Relaxed point defects in Ca2Ge7O16 (P-4b2)

Each is one defect in a periodic cell, named by the atoms that it adds and removes. Nearby atoms may have rearranged, and its site needn't be the most stable one. Unless it was free, the lattice is the bulk crystal's, which may come from another functional.

One interstitial H atom (Ca8Ge28HO64, charge +1), loosely relaxed in r2SCAN:
101
Lattice="0 0 9.3027 11.3725 0 0 0 11.3725 0" pbc="T T T"
Ge 7.189 1.533 0.002
O 2.44 5.328 1.029
O 8.929 6.033 1.029
O 3.131 11.055 0.972
O 8.13 0.298 1.074
O 5.66 1.354 1.149
O 1.898 2.607 1.064
O 7.617 3.025 1.082
O 11.317 4.317 1.143
O 3.738 8.341 1.088
O 9.482 8.764 1.054
O 0.048 7.049 1.157
O 5.657 10.027 1.165
H 0.327 10.914 1.267
O 10.731 1.236 1.643
O 4.909 4.149 1.558
O 6.476 7.256 1.568
O 0.681 10.105 1.742
Ge 5.689 0.013 2.29
Ge 0.773 2.094 2.331
Ge 6.425 3.578 2.284
Ge 0.001 5.674 2.283
Ge 4.937 7.791 2.283
Ge 9.185 0.707 2.43
Ge 3.508 4.919 2.38
Ge 7.864 6.445 2.381
Ge 10.532 9.241 2.385
Ge 2.45 10.755 2.561
O 7.328 4.906 3.105
O 4.041 6.463 3.104
O 1.753 0.871 3.224
O 9.595 10.52 3.208
O 4.254 11.295 3.377
O 6.955 0.032 3.509
O 1.333 5.626 3.453
O 10.043 5.724 3.455
O 8.42 7.673 3.547
O 8.682 1.95 3.577
O 5.951 2.498 3.603
O 0.235 3.18 3.599
O 2.982 3.701 3.562
O 11.143 8.177 3.619
O 5.413 8.857 3.617
O 2.69 9.352 3.596
Ca 3.771 1.847 4.637
Ca 9.436 3.849 4.608
Ge 1.482 4.132 4.642
Ca 1.933 7.475 4.63
Ca 7.607 9.526 4.637
Ge 7.161 1.546 4.668
Ge 9.891 7.204 4.658
Ge 4.21 9.751 4.709
O 8.125 0.313 5.705
O 1.914 2.643 5.719
O 7.6 3.036 5.73
O 2.46 5.35 5.683
O 8.901 5.99 5.675
O 9.46 8.702 5.724
O 3.229 11.019 5.665
O 5.65 1.326 5.806
O 11.341 4.314 5.798
O 0.027 7.013 5.805
O 3.777 8.273 5.757
O 5.71 10.006 5.826
O 10.584 1.527 6.188
O 4.912 4.154 6.235
O 0.782 9.822 6.185
O 6.466 7.175 6.255
Ge 0.725 2.097 6.922
Ge 11.37 5.66 6.94
Ge 10.644 9.256 6.928
Ge 9.211 0.742 7.034
Ge 6.432 3.587 6.953
Ge 3.496 4.905 7.047
Ge 4.952 7.735 6.983
Ge 2.164 10.606 7.022
Ge 5.696 11.364 6.966
Ge 7.892 6.429 7.061
O 1.621 0.768 7.751
O 7.365 4.882 7.793
O 4.019 6.438 7.81
O 9.766 10.586 7.766
O 7.018 0.016 8.142
O 1.326 5.598 8.103
O 10.027 5.753 8.092
O 4.333 11.313 8.101
O 8.704 1.938 8.249
O 2.971 3.681 8.218
O 8.396 7.672 8.227
O 2.667 9.386 8.215
O 5.969 2.485 8.252
O 0.236 3.153 8.254
O 11.138 8.202 8.26
O 5.402 8.842 8.281
Ca 3.77 1.832 9.249
Ca 9.398 3.897 9.217
Ca 1.973 7.444 9.219
Ge 1.463 4.1 9.296
Ge 9.912 7.253 9.293
Ca 7.56 9.498 9.301
Ge 4.162 9.818 9.287

One interstitial H atom (Ca8Ge28HO64, charge -1), loosely relaxed in r2SCAN:
101
Lattice="0 0 9.3027 11.3725 0 0 0 11.3725 0" pbc="T T T"
Ge 1.567 4.223 0
Ge 9.86 7.2 0.003
Ca 1.858 7.588 0.018
Ge 4.167 9.84 0.014
Ca 9.53 3.754 0.069
O 8.11 0.291 1.043
H 0.836 0.793 1.031
O 2.53 5.494 1.003
O 8.902 5.971 1.042
O 7.579 3.016 1.059
O 0.033 4.46 1.068
O 3.755 8.332 1.069
O 9.424 8.721 1.077
O 3.229 11.062 1.066
O 5.659 1.318 1.157
O 2.086 2.883 1.174
O 11.345 7.09 1.21
O 5.692 9.997 1.17
O 4.913 4.12 1.527
O 6.473 7.242 1.538
O 10.322 2.002 1.636
O 0.857 9.721 1.588
Ge 0.788 1.938 2.089
Ge 9.197 0.832 2.338
Ge 6.407 3.538 2.287
Ge 0.015 5.691 2.308
Ge 4.944 7.793 2.272
Ge 10.652 9.247 2.257
Ge 5.701 11.348 2.312
Ge 3.529 4.929 2.351
Ge 7.828 6.413 2.374
Ge 2.166 10.648 2.431
O 9.897 10.703 3.01
O 7.293 4.878 3.107
O 4.115 6.444 3.106
O 1.739 0.795 3.264
O 1.366 5.655 3.444
O 0.387 3.126 3.488
O 10.051 5.69 3.472
O 4.371 11.294 3.477
O 7.021 11.341 3.489
O 8.612 1.927 3.613
O 5.933 2.449 3.596
O 3.107 3.772 3.621
O 8.355 7.615 3.574
O 11.057 8.209 3.637
O 5.419 8.835 3.62
O 2.697 9.378 3.578
Ca 3.729 1.796 4.571
Ca 9.519 3.752 4.578
Ge 1.523 4.096 4.579
Ge 9.859 7.191 4.647
Ca 1.882 7.525 4.65
Ge 4.182 9.801 4.647
Ge 7.152 1.494 4.664
Ca 7.543 9.46 4.672
O 8.14 0.271 5.705
O 1.96 2.65 5.728
O 7.61 3 5.728
O 2.436 5.37 5.672
O 8.89 5.954 5.672
O 3.755 8.311 5.727
O 9.42 8.686 5.74
O 3.225 11.033 5.699
O 5.641 1.312 5.801
O 0.005 4.286 5.793
O 11.356 6.994 5.814
O 5.673 9.994 5.838
O 10.581 1.584 6.21
O 4.926 4.13 6.16
O 6.508 7.285 6.208
O 0.777 9.781 6.208
Ge 0.747 2.15 6.919
Ge 6.424 3.562 6.923
Ge 4.964 7.81 6.928
Ge 10.619 9.234 6.932
Ge 9.212 0.748 7.023
Ge 3.546 4.94 6.973
Ge -0.001 5.632 6.953
Ge 7.86 6.416 7.033
Ge 2.145 10.619 7.031
Ge 5.647 11.357 6.97
O 1.59 0.78 7.74
O 4.122 6.448 7.73
O 7.263 4.909 7.764
O 9.767 10.59 7.755
O 6.994 0.011 8.121
O 1.34 5.704 8.105
O 10.017 5.686 8.109
O 4.319 11.349 8.137
O 8.677 1.94 8.226
O 5.945 2.48 8.239
O 3.04 3.766 8.199
O 8.363 7.627 8.234
O 2.667 9.419 8.232
O 0.338 3.202 8.275
O 11.075 8.18 8.271
O 5.395 8.884 8.264
Ge 7.163 1.521 9.289
Ca 3.772 1.885 9.296
Ca 7.571 9.505 9.285

One interstitial H atom (Ca8Ge28HO64, atomic moments summing to 0.6 μB), loosely relaxed in r2SCAN:
101
Lattice="0 0 9.3027 11.3725 0 0 0 11.3725 0" pbc="T T T"
Ca 1.89 7.568 0.001
H 10.529 10.773 0.54
O 8.165 0.303 1.04
O 2.487 5.397 1.03
O 8.896 5.967 1.025
O 3.225 11.087 1.031
O 1.953 2.672 1.065
O 7.634 3.027 1.062
O 0.001 7.017 1.146
O 3.759 8.361 1.074
O 9.415 8.67 1.099
O 5.699 1.354 1.161
O 0.019 4.34 1.164
O 5.693 10.035 1.164
O 4.911 4.111 1.54
O 6.474 7.26 1.541
O 10.594 1.613 1.553
O 0.856 9.73 1.576
Ge 5.69 0.009 2.313
Ge 0.76 2.149 2.272
Ge 6.438 3.554 2.267
Ge 0.007 5.689 2.312
Ge 4.955 7.824 2.275
Ge 10.64 9.268 2.253
Ge 9.238 0.757 2.371
Ge 3.55 4.945 2.368
Ge 7.841 6.431 2.368
Ge 2.188 10.633 2.388
O 1.603 0.788 3.096
O 7.291 4.901 3.101
O 4.097 6.474 3.1
O 9.787 10.603 3.116
O 7.025 0.019 3.474
O 1.347 5.68 3.468
O 10.033 5.708 3.461
O 4.339 11.358 3.461
O 8.7 1.958 3.564
O 5.977 2.488 3.6
O 0.298 3.209 3.608
O 3.019 3.744 3.565
O 8.35 7.63 3.573
O 11.08 8.182 3.588
O 5.412 8.891 3.607
O 2.695 9.426 3.586
Ge 7.204 1.527 4.64
Ca 3.808 1.877 4.639
Ca 9.494 3.825 4.636
Ge 1.523 4.174 4.644
Ge 9.864 7.22 4.63
Ca 1.889 7.567 4.636
Ca 7.575 9.504 4.635
Ge 4.189 9.851 4.654
O 8.169 0.301 5.677
O 1.948 2.674 5.72
O 7.634 3.023 5.717
O 2.488 5.401 5.681
O 8.909 5.989 5.679
O 3.756 8.355 5.728
O 9.432 8.712 5.714
O 3.221 11.083 5.687
O 5.698 1.349 5.813
O 0.015 4.359 5.809
O -0.001 7.052 5.816
O 5.693 10.034 5.818
O 10.599 1.587 6.188
O 4.909 4.11 6.19
O 6.479 7.273 6.192
O 0.795 9.794 6.194
Ge 0.753 2.139 6.92
Ge 6.436 3.556 6.916
Ge 4.954 7.822 6.927
Ge 10.638 9.229 6.909
Ge 5.696 0.008 6.967
Ge 9.233 0.754 7.01
Ge 3.549 4.946 7.02
Ge 0.011 5.701 6.962
Ge 7.842 6.435 7.016
Ge 2.156 10.629 7.024
O 1.601 0.786 7.749
O 7.291 4.906 7.742
O 9.782 10.59 7.727
O 4.107 6.469 7.755
O 7.04 0.02 8.121
O 1.353 5.681 8.118
O 10.039 5.702 8.114
O 4.354 11.362 8.121
O 8.711 1.947 8.219
O 3.02 3.743 8.216
O 8.366 7.634 8.219
O 2.682 9.43 8.224
O 5.983 2.488 8.25
O 0.297 3.206 8.252
O 11.083 8.184 8.264
O 5.41 8.892 8.257
Ge 7.208 1.528 9.294
Ca 3.813 1.88 9.287
Ca 9.5 3.815 9.289
Ge 1.522 4.172 9.292
Ge 9.862 7.199 9.296
Ca 7.575 9.5 9.29
Ge 4.184 9.855 9.297

Sb in place of one Ge atom (Ca8Ge27O64Sb, charge +1), loosely relaxed in r2SCAN:
100
Lattice="0 0 9.3027 11.3725 0 0 0 11.3725 0" pbc="T T T"
Ca 9.475 3.808 0.007
Ge 9.843 7.187 0.012
Ca 1.865 7.589 0.012
O 8.141 0.261 1.014
O 2.065 2.681 0.972
O 2.467 5.395 1.036
O 3.208 11.088 1.019
O 7.626 3.006 1.086
O 8.894 5.959 1.067
O 11.367 6.913 1.126
O 3.74 8.358 1.071
O 9.44 8.687 1.082
O 5.698 1.346 1.164
O 5.68 10.028 1.161
O 0.06 4.184 1.316
O 10.455 1.543 1.51
O 6.457 7.251 1.546
O 0.767 9.778 1.535
O 4.89 4.088 1.564
Sb 0.681 2.286 2.2
Ge 6.426 3.541 2.285
Ge 4.932 7.811 2.271
Ge 10.611 9.25 2.286
Ge 2.143 10.613 2.338
Ge 5.699 11.371 2.309
Ge 9.091 0.702 2.428
Ge 3.531 4.928 2.376
Ge 11.34 5.669 2.362
Ge 7.808 6.417 2.388
O 1.574 0.79 3.05
O 7.254 4.896 3.125
O 4.064 6.461 3.101
O 9.77 10.587 3.132
O 7.089 0.031 3.429
O 2.905 3.69 3.513
O 1.318 5.657 3.499
O 10.005 5.673 3.511
O 4.373 11.369 3.478
O 8.699 1.976 3.596
O 5.972 2.474 3.619
O 8.347 7.62 3.582
O 11.075 8.131 3.571
O 5.386 8.885 3.598
O 2.664 9.444 3.559
O 0.215 3.178 3.782
Ca 1.883 7.572 4.63
Ca 7.565 9.49 4.642
Ge 4.167 9.861 4.635
Ge 7.199 1.533 4.671
Ca 3.816 1.879 4.656
Ca 9.476 3.825 4.742
Ge 1.513 4.197 4.72
Ge 9.846 7.21 4.654
O 8.175 0.294 5.681
O 2.536 5.42 5.66
O 8.914 5.989 5.73
O 3.734 8.369 5.714
O 9.432 8.713 5.72
O 3.2 11.087 5.672
O 5.696 1.326 5.817
O 1.958 2.688 5.758
O 7.633 3.011 5.752
O 11.37 7.053 5.81
O 5.68 10.012 5.807
O 0.026 4.371 5.888
O 4.95 4.112 6.149
O 10.584 1.608 6.229
O 6.481 7.295 6.173
O 0.782 9.788 6.201
Ge 0.749 2.138 6.944
Ge 6.447 3.565 6.939
Ge 4.955 7.863 6.9
Ge 10.629 9.232 6.931
Ge 9.225 0.738 7.036
Ge 3.621 4.979 6.979
Ge 11.352 5.748 6.996
Ge 7.808 6.449 7.03
Ge 2.148 10.625 7.017
Ge 5.702 11.35 6.962
O 4.147 6.489 7.736
O 1.601 0.782 7.757
O 7.277 4.919 7.772
O 9.788 10.586 7.763
O 7.046 0.013 8.11
O 1.356 5.707 8.114
O 4.354 11.346 8.106
O 8.703 1.949 8.232
O 3.085 3.782 8.176
O 10.042 5.675 8.17
O 8.354 7.623 8.241
O 2.677 9.426 8.218
O 5.984 2.492 8.258
O 0.329 3.198 8.31
O 11.071 8.138 8.254
O 5.412 8.902 8.252
Ca 3.878 1.874 9.217
Ge 1.603 4.209 9.214
Ge 7.203 1.516 9.294
Ca 7.568 9.492 9.292
Ge 4.179 9.85 9.292

Sb in place of one Ge atom (Ca8Ge27O64Sb, charge -1), loosely relaxed in r2SCAN:
100
Lattice="0 0 9.3027 11.3725 0 0 0 11.3725 0" pbc="T T T"
Ge 9.847 7.2 0.016
Ca 1.815 7.667 0.025
Ge 4.163 9.846 0.007
Ca 9.529 3.74 0.101
O 2.523 5.689 0.966
O 3.157 11.059 1.028
O 7.942 0.255 1.072
O 5.578 1.362 1.137
O 7.556 3.017 1.078
O 0.103 4.363 1.133
O 8.901 5.965 1.065
O 3.753 8.346 1.059
O 9.413 8.719 1.08
O 5.671 10.038 1.137
O 11.333 7.044 1.188
O 2.491 3.258 1.265
O 4.986 4.246 1.515
O 10.143 1.814 1.555
O 6.451 7.223 1.551
O 0.766 9.828 1.598
Sb 0.794 2.002 1.969
Ge 3.437 4.812 2.249
Ge 5.709 0.01 2.274
Ge 6.404 3.583 2.311
Ge 0.007 5.675 2.311
Ge 4.885 7.704 2.281
Ge 10.594 9.277 2.29
Ge 9.012 0.77 2.4
Ge 7.81 6.414 2.386
Ge 2.184 10.597 2.444
O 4.031 6.37 3.077
O 9.707 10.63 3.081
O 7.339 4.875 3.152
O 1.716 0.681 3.334
O 1.362 5.615 3.435
O 4.372 11.261 3.436
O 7.016 0.019 3.48
O 10.065 5.682 3.496
O 2.717 9.307 3.543
O 5.915 2.469 3.598
O 0.35 3.132 3.566
O 8.368 7.615 3.576
O 11.068 8.203 3.617
O 5.416 8.79 3.589
O 8.592 1.962 3.654
O 3.124 3.773 3.69
Ca 3.705 1.753 4.548
Ca 9.52 3.771 4.637
Ge 1.545 4.109 4.62
Ge 9.871 7.201 4.646
Ca 1.924 7.469 4.61
Ca 7.574 9.487 4.624
Ge 4.199 9.77 4.612
Ge 7.123 1.538 4.693
O 8.127 0.3 5.712
O 1.967 2.644 5.74
O 2.437 5.403 5.679
O 8.925 5.965 5.703
O 3.767 8.301 5.707
O 9.426 8.699 5.737
O 3.227 10.999 5.661
O 5.612 1.306 5.794
O 7.609 3.016 5.762
O 0.002 7.001 5.789
O 5.691 9.981 5.806
O 0.026 4.272 5.869
O 4.993 4.2 6.106
O 6.534 7.305 6.188
O 0.747 9.839 6.222
O 10.571 1.625 6.286
Ge 6.435 3.61 6.945
Ge 3.618 4.998 6.914
Ge 4.993 7.846 6.906
Ge 10.601 9.268 6.943
Ge 5.642 11.337 6.948
Ge 9.182 0.769 7.05
Ge 0.762 2.181 6.952
Ge 11.351 5.676 6.959
Ge 7.862 6.437 7.035
Ge 2.158 10.631 7.017
O 1.628 0.797 7.741
O 4.179 6.477 7.713
O 7.282 4.937 7.792
O 9.728 10.604 7.776
O 6.974 0.034 8.108
O 3.09 3.845 8.135
O 10.023 5.675 8.143
O 1.325 5.782 8.093
O 4.3 11.345 8.1
O 5.915 2.515 8.229
O 8.359 7.633 8.246
O 5.411 8.918 8.244
O 2.678 9.416 8.201
O 8.639 1.955 8.253
O 11.049 8.185 8.262
O 0.46 3.187 8.376
Ca 3.752 1.905 9.191
Ge 7.108 1.545 9.294
Ge 1.673 4.364 9.269
Ca 7.547 9.51 9.276

Sb in place of one Ge atom (Ca8Ge27O64Sb, atomic moments summing to 0.8 μB), loosely relaxed in r2SCAN:
100
Lattice="0 0 9.3027 11.3725 0 0 0 11.3725 0" pbc="T T T"
Ge 9.854 7.198 0.021
Ca 1.856 7.598 0.018
Ca 9.502 3.769 0.06
O 7.998 0.255 1.028
O 2.505 5.494 1.025
O 3.19 11.061 1.015
O 5.617 1.351 1.133
O 2.216 2.873 1.093
O 7.564 3.023 1.068
O 8.906 5.968 1.071
O 3.755 8.34 1.057
O 9.43 8.712 1.084
O 5.676 10.017 1.146
O 0.077 4.285 1.209
O 11.359 6.998 1.171
O 10.185 1.736 1.472
O 6.464 7.235 1.546
O 4.922 4.192 1.555
O 0.77 9.829 1.583
Sb 0.694 2.076 2.105
Ge 5.706 0.003 2.274
Ge 6.407 3.579 2.297
Ge 11.368 5.668 2.332
Ge 4.936 7.798 2.271
Ge 10.604 9.278 2.293
Ge 9.003 0.744 2.402
Ge 3.521 4.952 2.375
Ge 7.821 6.424 2.392
Ge 2.187 10.599 2.398
O 7.298 4.895 3.139
O 4.067 6.48 3.126
O 9.734 10.634 3.092
O 1.733 0.733 3.243
O 7.062 0.043 3.434
O 1.345 5.66 3.471
O 10.045 5.69 3.505
O 2.724 9.353 3.54
O 4.389 11.308 3.454
O 8.63 1.991 3.616
O 5.931 2.482 3.599
O 3.015 3.751 3.59
O 8.365 7.626 3.585
O 11.073 8.196 3.611
O 5.438 8.856 3.596
O 0.279 3.184 3.651
Ca 3.748 1.811 4.574
Ca 1.898 7.537 4.639
Ca 7.589 9.51 4.627
Ge 4.203 9.812 4.624
Ge 7.153 1.555 4.675
Ca 9.498 3.807 4.687
Ge 1.519 4.164 4.667
Ge 9.867 7.212 4.656
O 8.148 0.313 5.684
O 1.954 2.667 5.736
O 7.608 3.032 5.749
O 2.479 5.417 5.674
O 8.927 5.979 5.719
O 3.764 8.333 5.709
O 9.431 8.708 5.738
O 3.215 11.034 5.658
O 5.642 1.322 5.788
O 0.002 7.03 5.816
O 5.701 9.999 5.801
O 0.024 4.326 5.876
O 4.953 4.165 6.124
O 10.576 1.605 6.25
O 6.511 7.296 6.179
O 0.761 9.824 6.215
Ge 0.753 2.153 6.941
Ge 6.427 3.603 6.934
Ge 4.978 7.839 6.904
Ge 10.617 9.254 6.946
Ge 5.67 11.351 6.937
Ge 9.193 0.758 7.041
Ge 3.601 4.984 6.96
Ge 11.356 5.706 6.988
Ge 7.842 6.446 7.032
Ge 2.16 10.625 7.016
O 1.632 0.794 7.746
O 4.154 6.48 7.732
O 7.267 4.938 7.78
O 9.741 10.596 7.769
O 7.005 0.034 8.09
O 1.342 5.722 8.122
O 4.325 11.325 8.085
O 8.652 1.964 8.229
O 5.931 2.509 8.227
O 3.073 3.805 8.164
O 10.037 5.677 8.167
O 8.366 7.629 8.245
O 5.416 8.899 8.245
O 2.673 9.409 8.207
O 0.37 3.178 8.334
O 11.07 8.168 8.267
Ca 3.797 1.863 9.17
Ge 7.135 1.541 9.278
Ge 1.616 4.246 9.264
Ca 7.567 9.511 9.263
Ge 4.172 9.836 9.289

Sb in place of one Ge atom (Ca8Ge27O64Sb, charge +1), loosely relaxed in HSE06:
100
Lattice="0 0 9.3027 11.3725 0 0 0 11.3725 0" pbc="T T T"
Ca 9.469 3.809 0.004
Ge 9.84 7.187 0.011
Ca 1.862 7.59 0.011
O 8.143 0.274 1.018
O 2.049 2.682 0.97
O 2.464 5.382 1.039
O 3.207 11.075 1.025
O 7.622 3.006 1.083
O 8.892 5.968 1.07
O 11.363 6.901 1.128
O 3.742 8.357 1.069
O 9.445 8.684 1.08
O 5.701 1.34 1.162
O 5.678 10.032 1.161
O 0.065 4.181 1.322
O 10.466 1.551 1.524
O 4.891 4.083 1.583
O 6.453 7.253 1.566
O 0.765 9.774 1.553
Sb 0.687 2.285 2.199
Ge 6.43 3.537 2.283
Ge 4.926 7.814 2.271
Ge 10.608 9.248 2.286
Ge 2.139 10.616 2.339
Ge 5.699 11.371 2.309
Ge 9.097 0.705 2.425
Ge 3.529 4.923 2.376
Ge 11.34 5.668 2.368
Ge 7.809 6.42 2.389
O 1.572 0.796 3.03
O 7.255 4.897 3.106
O 4.057 6.46 3.082
O 9.766 10.587 3.114
O 7.085 0.032 3.43
O 2.907 3.697 3.518
O 1.313 5.655 3.502
O 10.009 5.674 3.511
O 4.38 11.367 3.479
O 8.701 1.969 3.595
O 5.985 2.473 3.615
O 8.346 7.615 3.583
O 11.063 8.132 3.569
O 5.374 8.885 3.595
O 2.659 9.452 3.561
O 0.232 3.179 3.774
Ca 1.881 7.574 4.631
Ca 7.562 9.491 4.643
Ge 4.164 9.86 4.634
Ge 7.204 1.534 4.67
Ca 3.82 1.877 4.654
Ca 9.479 3.825 4.74
Ge 1.518 4.197 4.722
Ge 9.843 7.212 4.654
O 8.177 0.305 5.685
O 7.632 3.012 5.748
O 2.537 5.411 5.665
O 8.912 5.999 5.732
O 3.737 8.37 5.711
O 9.436 8.713 5.718
O 3.199 11.076 5.676
O 5.701 1.319 5.814
O 1.955 2.69 5.758
O 11.366 7.047 5.811
O 5.677 10.017 5.806
O 0.029 4.376 5.885
O 4.952 4.109 6.162
O 6.479 7.3 6.19
O 0.78 9.787 6.22
O 10.586 1.615 6.252
Ge 0.755 2.141 6.946
Ge 6.451 3.562 6.935
Ge 4.952 7.866 6.898
Ge 10.626 9.23 6.93
Ge 9.224 0.741 7.037
Ge 3.623 4.976 6.978
Ge 11.353 5.746 6.995
Ge 7.809 6.453 7.029
Ge 2.149 10.623 7.02
Ge 5.701 11.35 6.963
O 1.605 0.782 7.741
O 4.145 6.489 7.717
O 9.784 10.586 7.746
O 7.278 4.92 7.75
O 7.04 0.015 8.111
O 1.352 5.703 8.116
O 4.359 11.346 8.109
O 8.703 1.944 8.234
O 3.091 3.785 8.176
O 10.047 5.676 8.17
O 8.353 7.618 8.243
O 5.399 8.902 8.249
O 2.677 9.431 8.221
O 5.994 2.492 8.253
O 0.339 3.202 8.308
O 11.059 8.138 8.251
Ca 3.879 1.872 9.224
Ge 1.614 4.205 9.207
Ge 7.204 1.518 9.293
Ca 7.566 9.495 9.293
Ge 4.176 9.849 9.293

Sb in place of one Ge atom (Ca8Ge27O64Sb, atomic moments summing to 0.8 μB), loosely relaxed in HSE06:
100
Lattice="0 0 9.3027 11.3725 0 0 0 11.3725 0" pbc="T T T"
Ge 9.853 7.199 0.018
Ca 1.857 7.59 0.016
Ca 9.5 3.769 0.061
O 8.005 0.267 1.033
O 2.503 5.479 1.028
O 3.187 11.052 1.019
O 5.623 1.346 1.135
O 2.203 2.864 1.09
O 7.562 3.021 1.068
O 8.904 5.98 1.071
O 3.757 8.339 1.055
O 9.436 8.714 1.079
O 5.673 10.021 1.146
O 0.077 4.291 1.204
O 11.357 6.99 1.167
O 10.206 1.751 1.503
O 4.922 4.187 1.574
O 6.46 7.237 1.564
O 0.767 9.833 1.601
Sb 0.706 2.101 2.116
Ge 5.707 0.002 2.274
Ge 6.411 3.574 2.295
Ge 11.369 5.666 2.331
Ge 4.931 7.8 2.272
Ge 10.6 9.278 2.292
Ge 9.007 0.754 2.401
Ge 3.518 4.946 2.376
Ge 7.823 6.428 2.391
Ge 2.191 10.596 2.401
O 7.3 4.896 3.119
O 4.064 6.477 3.108
O 9.736 10.642 3.071
O 1.727 0.739 3.21
O 7.061 0.046 3.434
O 1.339 5.657 3.473
O 10.049 5.692 3.501
O 2.722 9.359 3.545
O 4.395 11.307 3.456
O 8.628 1.984 3.621
O 5.944 2.481 3.597
O 0.287 3.182 3.645
O 3.018 3.755 3.593
O 8.363 7.622 3.585
O 11.06 8.198 3.606
O 5.425 8.858 3.592
Ca 3.746 1.81 4.568
Ca 1.898 7.534 4.639
Ca 7.586 9.51 4.627
Ge 4.199 9.811 4.625
Ge 7.155 1.557 4.679
Ca 9.496 3.81 4.682
Ge 1.522 4.159 4.662
Ge 9.864 7.213 4.653
O 8.147 0.321 5.69
O 1.95 2.667 5.734
O 7.605 3.034 5.748
O 2.478 5.403 5.677
O 8.923 5.991 5.719
O 3.769 8.333 5.707
O 9.435 8.708 5.733
O 3.214 11.027 5.66
O 5.645 1.317 5.789
O 11.371 7.023 5.813
O 5.697 10.007 5.8
O 0.024 4.329 5.867
O 4.955 4.165 6.144
O 6.508 7.298 6.198
O 0.76 9.82 6.232
O 10.578 1.606 6.274
Ge 0.759 2.154 6.94
Ge 6.432 3.602 6.935
Ge 4.973 7.841 6.904
Ge 10.613 9.25 6.943
Ge 5.668 11.351 6.94
Ge 9.189 0.76 7.042
Ge 3.598 4.98 6.962
Ge 11.356 5.701 6.984
Ge 7.843 6.45 7.034
Ge 2.164 10.619 7.015
O 1.635 0.79 7.727
O 4.147 6.481 7.714
O 7.273 4.939 7.764
O 9.74 10.596 7.752
O 6.997 0.034 8.095
O 1.336 5.713 8.122
O 4.328 11.327 8.089
O 8.654 1.955 8.235
O 5.946 2.508 8.225
O 3.076 3.807 8.168
O 10.042 5.679 8.163
O 8.366 7.627 8.246
O 5.402 8.899 8.242
O 2.671 9.413 8.211
O 0.381 3.174 8.33
O 11.06 8.17 8.262
Ca 3.805 1.866 9.177
Ge 7.138 1.541 9.281
Ge 1.619 4.24 9.263
Ca 7.562 9.514 9.266
Ge 4.169 9.836 9.291

Sb in place of one Ge atom (Ca8Ge27O64Sb, charge -1), relaxed in HSE06:
100
Lattice="0 0 9.3027 11.3725 0 0 0 11.3725 0" pbc="T T T"
Ge 9.845 7.199 0.013
Ca 1.818 7.654 0.023
Ge 4.16 9.847 0.011
Ca 9.533 3.736 0.107
O 2.521 5.673 0.968
O 3.161 11.054 1.037
O 7.954 0.266 1.072
O 5.59 1.358 1.143
O 7.555 3.012 1.079
O 0.107 4.364 1.137
O 8.897 5.975 1.064
O 3.757 8.347 1.06
O 9.418 8.719 1.074
O 5.669 10.042 1.138
O 11.331 7.036 1.181
O 2.492 3.26 1.255
O 4.991 4.237 1.529
O 10.157 1.817 1.583
O 6.444 7.22 1.571
O 0.763 9.828 1.61
Sb 0.792 2.024 1.978
Ge 3.441 4.805 2.248
Ge 5.702 0.007 2.277
Ge 6.408 3.576 2.31
Ge 0.007 5.676 2.31
Ge 4.878 7.703 2.286
Ge 10.59 9.276 2.286
Ge 9.014 0.774 2.4
Ge 7.811 6.415 2.385
Ge 2.18 10.598 2.443
O 7.341 4.874 3.132
O 4.028 6.364 3.065
O 9.709 10.634 3.061
O 1.706 0.687 3.304
O 1.356 5.614 3.435
O 4.374 11.265 3.443
O 7.011 0.02 3.477
O 10.067 5.682 3.491
O 2.712 9.32 3.549
O 5.929 2.47 3.599
O 0.357 3.138 3.562
O 8.365 7.608 3.577
O 11.052 8.202 3.609
O 5.398 8.798 3.584
O 8.592 1.953 3.66
O 3.112 3.773 3.685
Ca 3.703 1.754 4.551
Ca 9.518 3.773 4.636
Ge 1.544 4.108 4.62
Ge 9.868 7.201 4.643
Ca 1.928 7.465 4.609
Ca 7.568 9.486 4.623
Ge 4.192 9.772 4.614
Ge 7.127 1.537 4.695
O 8.13 0.308 5.717
O 1.958 2.646 5.739
O 2.441 5.393 5.677
O 8.92 5.978 5.702
O 3.769 8.306 5.707
O 9.429 8.699 5.732
O 3.223 10.994 5.668
O 5.618 1.303 5.796
O 7.605 3.016 5.761
O 11.37 6.996 5.787
O 5.686 9.989 5.805
O 0.023 4.281 5.862
O 4.995 4.198 6.121
O 6.529 7.31 6.202
O 0.744 9.838 6.24
O 10.572 1.627 6.311
Ge 6.44 3.608 6.943
Ge 3.619 4.997 6.913
Ge 4.988 7.851 6.904
Ge 10.597 9.263 6.94
Ge 0.767 2.177 6.954
Ge 11.35 5.674 6.958
Ge 7.86 6.441 7.031
Ge 2.157 10.626 7.019
Ge 5.641 11.338 6.951
Ge 9.181 0.768 7.053
O 1.636 0.797 7.73
O 4.177 6.479 7.693
O 7.285 4.939 7.772
O 9.725 10.6 7.761
O 6.968 0.035 8.11
O 3.096 3.854 8.137
O 10.028 5.674 8.142
O 1.322 5.77 8.089
O 4.307 11.347 8.107
O 5.935 2.515 8.226
O 8.359 7.628 8.245
O 5.395 8.919 8.241
O 2.674 9.423 8.209
O 8.642 1.946 8.259
O 11.04 8.182 8.256
O 0.475 3.182 8.371
Ca 3.77 1.916 9.198
Ge 7.114 1.543 9.296
Ge 1.678 4.357 9.266
Ca 7.543 9.514 9.278
